Relaxed structures from a DFT study of gaseous BH(NEt2); name: (diethylamido)hydridoboron

They can include metastable forms and fragments. An ion may have rearranged or come apart. Learned potentials proposed many of the starting structures.

The neutral form of BH(NEt2) (1 B, 4 C, 11 H and 1 N atoms, doublet), relaxed in ωB97X-D3(BJ):
17
pbc="F F F"
B -1.116 1.8 0.231
H -0.976 2.548 1.161
C 0.032 -0.905 1.958
C 0.587 0.156 1.013
N -0.413 0.632 0.045
C -0.612 -0.228 -1.127
C 0.463 -0.034 -2.192
H 0.814 -1.254 2.652
H -0.344 -1.782 1.409
H -0.799 -0.494 2.551
H 0.941 1.023 1.589
H 1.458 -0.237 0.463
H -1.601 0.003 -1.547
H -0.641 -1.281 -0.799
H 0.451 1.004 -2.56
H 0.288 -0.707 -3.046
H 1.47 -0.245 -1.8

The cation of BH(NEt2) (1 B, 4 C, 11 H and 1 N atoms, charge +1, singlet), relaxed in ωB97X-D3(BJ):
17
pbc="F F F"
B -1.065 0.526 0.57
H -2.015 0.995 1.079
C 0.996 0.106 2.255
C 1.215 -0.287 0.803
N -0.004 0.003 0.003
C -0.012 -0.306 -1.451
C -1.355 0.071 -2.058
H 1.896 -0.108 2.848
H 0.794 1.186 2.353
H 0.168 -0.467 2.707
H 2.042 0.275 0.344
H 1.423 -1.362 0.694
H 0.817 0.258 -1.905
H 0.199 -1.381 -1.554
H -2.179 -0.503 -1.6
H -1.365 -0.156 -3.133
H -1.554 1.151 -1.955

The anion of BH(NEt2) (1 B, 4 C, 11 H and 1 N atoms, charge -1, singlet), relaxed in ωB97X-D3(BJ):
17
pbc="F F F"
B -1.25 1.771 0.236
H -0.852 2.276 1.307
C 0.008 -0.83 2.01
C 0.582 0.128 0.961
N -0.431 0.609 0.024
C -0.589 -0.244 -1.146
C 0.475 0.001 -2.218
H 0.789 -1.194 2.702
H -0.462 -1.705 1.531
H -0.767 -0.308 2.594
H 1.023 0.998 1.471
H 1.407 -0.377 0.42
H -1.582 -0.021 -1.562
H -0.582 -1.315 -0.851
H 0.408 1.047 -2.558
H 0.328 -0.665 -3.089
H 1.495 -0.169 -1.832
